Relaxed structures from a DFT study of an adlayer of SiH3 on Si-terminated HfSi(210) (axes b < c < a)

They can include metastable forms and reference structures, such as a clean host or a free molecule. Learned potentials proposed many of the starting structures, and made any amorphous part.

A slab (H30Hf24Si34), relaxed in rev-vdW-DF2 with the first 20 atoms held:
88
Lattice="11.48 0 0 -4.7718 9.3161 0 0 0 22.5" pbc="T T F"
Si 0.788 1.233 6
Si 4.815 4.577 6
Si -1.598 5.891 6
Si 2.429 9.235 6
Hf 9.566 1.217 6.156
Hf 3.223 2.393 6.156
Hf 7.18 5.875 6.156
Hf 0.837 7.051 6.156
Hf 6.514 2.595 6.669
Hf 0.172 3.771 6.669
Hf 4.129 7.253 6.669
Hf -2.214 8.428 6.669
Si 4.923 0.411 6.825
Si 8.95 3.754 6.825
Si 2.537 5.069 6.825
Si 6.564 8.412 6.825
Si 2.329 3.303 8.543
Si 7.395 4.618 8.543
Si -0.057 7.961 8.543
Si 5.009 9.276 8.543
Hf 0.766 1.109 8.701
Hf 2.296 9.279 8.736
Hf 4.688 4.616 8.759
Hf -1.658 5.775 8.775
Hf 9.172 2.477 9.245
Hf 1.626 5.986 9.19
Hf 4.027 1.338 9.265
Hf 6.793 7.154 9.292
Si 6.452 2.518 9.384
Si 0.064 3.794 9.357
Si 4.089 7.17 9.368
Si -2.309 8.439 9.393
Si -0.143 2.071 11.021
Si 2.516 7.943 11.064
Si 4.979 3.338 11.248
Hf 2.291 3.383 11.189
Hf -0.164 7.991 11.2
Hf 7.399 4.524 11.262
Si -2.498 6.701 11.293
Hf 4.927 9.201 11.253
Hf 6.786 1.181 11.673
Hf 1.565 0.138 11.797
Hf -0.718 4.689 11.877
Si 1.605 5.913 11.87
Hf 4.361 6.033 11.94
Si 9.127 2.563 12.019
Si 6.72 7.208 12.069
Si 4.064 1.223 12.228
H -0.087 8.17 13.136
H 7.126 4.556 13.24
H 0.63 0.986 13.273
H 5.185 9.275 13.335
Si 1.19 2.556 13.378
H 4.044 7.316 13.435
H -0.102 3.485 13.524
H -2.409 8.83 13.514
Si 2.891 8.552 13.625
Si 6.767 3.061 13.654
Si 2.905 4.361 13.69
H 4.441 5.187 13.673
Si -0.404 6.699 13.688
Si 9.669 1.386 13.953
H 1.806 7.627 14.021
H 5.397 3.316 14.193
Si -3.769 8.329 14.213
H -1.552 7.129 14.549
Si 4.525 0.985 14.634
H 2.023 5.189 14.577
Si 5.311 6.444 14.597
H -0.526 1.531 14.695
H 3.652 3.579 14.711
Si -1.575 4.666 14.72
H 0.684 6.619 14.702
H 1.489 2.385 14.849
H 5.89 7.875 14.785
H 7.564 3.066 14.917
H -3.395 7.059 14.869
H 5.973 0.857 15.013
H 8.607 1.311 14.966
H 9.747 3.205 15.04
H 3.546 8.675 14.982
H -0.861 8.985 14.984
H 8.584 5.247 15.083
H 6.384 5.533 15.102
H 0.826 0.037 15.295
H 3.913 1.96 15.579
H 4.218 6.411 15.622
H -0.588 5.065 15.781

A slab (H30Hf24Si34), relaxed in rev-vdW-DF2 with the first 20 atoms held:
88
Lattice="11.48 0 0 -4.7718 9.3161 0 0 0 22.5" pbc="T T F"
Si 0.788 1.233 6
Si 4.815 4.577 6
Si -1.598 5.891 6
Si 2.429 9.235 6
Hf 9.566 1.217 6.156
Hf 3.223 2.393 6.156
Hf 7.18 5.875 6.156
Hf 0.837 7.051 6.156
Hf 6.514 2.595 6.669
Hf 0.172 3.771 6.669
Hf 4.129 7.253 6.669
Hf -2.214 8.428 6.669
Si 4.923 0.411 6.825
Si 8.95 3.754 6.825
Si 2.537 5.069 6.825
Si 6.564 8.412 6.825
Si 2.329 3.303 8.543
Si 7.395 4.618 8.543
Si -0.057 7.961 8.543
Si 5.009 9.276 8.543
Hf 0.754 1.106 8.717
Hf 2.299 9.257 8.719
Hf 4.689 4.596 8.8
Hf -1.654 5.782 8.767
Hf 9.152 2.474 9.249
Hf 1.619 5.971 9.191
Hf 4.03 1.333 9.302
Si 0.055 3.772 9.345
Hf 6.783 7.156 9.279
Si 6.447 2.511 9.384
Si 4.087 7.159 9.367
Si -2.316 8.439 9.391
Si 2.504 7.908 11.042
Si -0.158 2.093 11.08
Hf 2.24 3.34 11.239
Hf 7.392 4.542 11.205
Hf -0.181 7.964 11.217
Hf 4.902 9.215 11.248
Si 4.916 3.323 11.307
Si -2.543 6.728 11.251
Hf 6.785 1.147 11.652
Hf -0.8 4.766 11.741
Hf 1.527 0.1 11.797
Si 1.586 5.866 11.876
Si 9.128 2.592 12.029
Hf 4.341 6.009 11.954
Si 6.667 7.21 12.044
Si 4.042 1.146 12.317
H 7.268 4.632 13.174
H -0.134 8.133 13.184
H 9.792 0.014 13.309
H 0.571 0.866 13.323
Si 6.445 3.249 13.257
H 4.049 7.331 13.412
H 6.7 1.63 13.517
Si 1.356 2.332 13.543
H -2.446 8.719 13.474
Si 2.827 8.477 13.558
Si 2.931 4.278 13.713
H 4.408 5.194 13.698
Si -0.419 6.637 13.684
Si 9.573 1.435 14.034
H 0.111 3.051 13.98
H 1.836 7.478 14.013
Si -3.795 8.228 14.195
H 5.956 3.448 14.64
H 3.807 3.475 14.619
Si -1.61 4.561 14.607
Si 5.282 6.48 14.583
H -1.559 7.021 14.586
Si 4.402 0.83 14.74
H 2.104 5.061 14.688
H 0.667 6.49 14.693
H -3.449 6.897 14.733
H 8.324 1.48 14.835
H 5.891 7.904 14.755
H 5.674 0.047 14.884
H 1.99 1.94 14.855
H 8.494 5.038 14.941
H 3.482 8.775 14.888
H 10.71 1.233 14.977
H 9.707 3.097 14.978
H 6.336 5.573 15.133
H -1.447 9.282 15.307
H -3.872 9.173 15.353
H 4.187 6.49 15.608
H 4.57 1.995 15.652
H -0.726 4.954 15.761
